Relaxed structures from a DFT study of the aqueous cleavage of the Sn-O bond of Sn(OH)3-OZn(OH)(H2O)2 (a cluster model of an oxide of In, Ga, Zn or Sn, such as IGZO or ITO) by H2O2 (keeping its O-O bond); 3 further explicit waters

They can include metastable forms and fragments. Learned potentials proposed many of the starting structures.

The reactants' complex (16 H, 12 O, 1 Sn and 1 Zn atoms, singlet), relaxed in B3LYP-D4 in a continuum of water:
30
pbc="F F F"
O -0.235 1.021 -1.855
Zn -1.569 0.591 -0.516
O -3.063 -0.527 -1.257
O -2.04 2.092 0.752
O -0.571 -0.476 0.837
Sn 1.23 0.239 1.695
O -0.033 1.76 2.335
O 2.895 1.117 2.476
O 1.059 -0.951 3.339
O 1.243 -1.009 -2.637
O 0.948 -1.994 -1.626
O -1.697 -2.68 -1.82
O 2.221 -1.126 0.492
O 1.577 1.525 -0.135
H -0.478 1.69 -2.51
H -3.769 -0.737 -0.624
H -2.634 -1.406 -1.516
H -1.263 2.081 1.42
H -2.057 2.976 0.353
H 0.473 2.547 2.589
H 3.496 1.399 1.77
H 0.196 -1.391 3.352
H 0.636 -0.24 -2.394
H 1.445 -1.662 -0.804
H -0.745 -2.422 -1.732
H -1.788 -3.023 -2.722
H 2.513 -1.884 1.022
H -0.436 -1.379 0.511
H 1.556 2.468 0.094
H 0.888 1.401 -0.891

The products' complex (16 H, 12 O, 1 Sn and 1 Zn atoms, singlet), relaxed in B3LYP-D4 in a continuum of water:
30
pbc="F F F"
O 0.868 3.261 -2.719
Zn 0.312 1.657 -1.865
O -1.102 1.831 -0.429
O -0.385 0.199 -3.11
O 1.849 0.639 -1.021
Sn -0.566 -1.994 0.042
O 1.27 -1.955 -0.825
O -1.285 -1.909 -1.871
O -1.262 -3.816 0.489
O 0.477 -1.64 1.86
O -0.463 -1.365 2.929
O 1.781 0.713 1.689
O -1.857 -0.512 0.552
O 0.093 2.853 1.744
H 0.127 3.876 -2.809
H -0.723 2.282 0.376
H -1.418 0.941 -0.09
H 1.692 -0.348 -1.066
H -1.056 0.495 -3.745
H -0.763 -0.623 -2.651
H -2.254 -1.856 -1.876
H -0.984 -4.082 1.381
H 1.956 -2.264 -0.211
H -0.589 -2.242 3.335
H 1.918 0.8 -0.044
H 1.337 -0.172 1.798
H -0.465 2.851 2.537
H -1.814 -0.395 1.518
H 0.717 2.095 1.858
H 2.589 0.68 2.223

An intermediate (16 H, 12 O, 1 Sn and 1 Zn atoms, singlet), relaxed in B3LYP-D4 in a continuum of water:
30
pbc="F F F"
O 1.859 -0.159 3.403
Zn 0.77 0.143 1.667
O -0.515 1.749 1.642
O -0.656 -1.201 2.463
O 0.683 -0.761 -0.108
Sn 0.115 0.238 -1.913
O -0.281 1.103 -3.731
O -0.964 1.69 -0.874
O 0.888 -1.37 -2.97
O -1.708 -0.892 -1.847
O -1.551 -2.236 -2.396
O -2.571 -1.315 0.636
O 1.89 1.25 -1.586
O 2.375 1.317 0.962
H 1.72 -1.008 3.854
H -1.336 1.571 2.127
H -0.774 1.788 0.65
H -1.412 -1.28 1.808
H -1.052 -0.92 3.303
H -0.757 1.937 -3.598
H -1.911 1.635 -1.077
H 1.564 -1.827 -2.447
H 2.821 -0.051 3.32
H -0.613 -2.201 -2.732
H -3.07 -2.144 0.602
H -2.233 -1.166 -0.297
H 1.916 2.078 -2.089
H 0.175 -1.584 -0.039
H 2.244 1.396 -0.041
H 2.382 2.222 1.31

An intermediate (16 H, 12 O, 1 Sn and 1 Zn atoms, singlet), relaxed in B3LYP-D4 in a continuum of water:
30
pbc="F F F"
O -0.664 -1.062 3.212
Zn -1.138 -0.175 1.478
O -0.289 1.669 1.652
O -2.857 -0.261 0.595
O 0.061 -0.861 0.037
Sn 0.122 0.159 -1.807
O 0.041 0.929 -3.693
O -0.494 1.914 -0.915
O 0.1 -1.738 -2.608
O -2.183 -0.227 -1.773
O -2.509 -1.549 -2.263
O 1.957 -0.992 3.14
O 2.096 0.475 -1.366
O 2.337 0.998 1.284
H -1 -1.967 3.32
H -0.404 1.954 0.689
H 0.689 1.525 1.707
H -2.535 -0.235 -0.725
H -3.456 0.468 0.813
H 0.04 1.898 -3.656
H -1.353 2.21 -1.255
H 0.317 -1.717 -3.553
H 0.345 -1.118 3.251
H -1.591 -1.886 -2.48
H 2.348 -1.82 2.821
H 2.151 -0.324 2.435
H 2.494 1.134 -1.957
H -0.026 -1.814 -0.115
H 2.304 0.826 0.301
H 3.093 1.585 1.432

An intermediate (16 H, 12 O, 1 Sn and 1 Zn atoms, singlet), relaxed in B3LYP-D4 in a continuum of water:
30
pbc="F F F"
O 0.857 3.514 -2.146
Zn -0.191 2.207 -1.284
O -1.259 2.642 0.384
O -1.411 1.144 -2.499
O 0.665 0.533 -0.41
Sn -0.763 -1.288 0.551
O -1.737 -1.058 -1.238
O -1.825 0.307 1.276
O 0.609 -2.54 -0.318
O 0.486 -1.022 2.248
O 1.378 -2.15 2.416
O 2.068 1.062 1.736
O -1.965 -2.687 1.403
O 1.948 -1.034 -2.068
H 1.286 4.089 -1.497
H -1.539 1.746 0.788
H -2.07 3.152 0.231
H 2.908 -1.096 -1.953
H -2.269 1.557 -2.681
H -1.6 0.25 -2.036
H -1.842 0.295 2.246
H 1.207 -2.835 0.392
H -1.537 -1.801 -1.829
H 0.887 -2.72 3.035
H 1.267 0.827 0.345
H 1.529 0.319 2.12
H 1.255 0.054 -1.075
H -1.675 -3.581 1.163
H 1.56 -1.748 -1.489
H 1.771 1.864 2.193
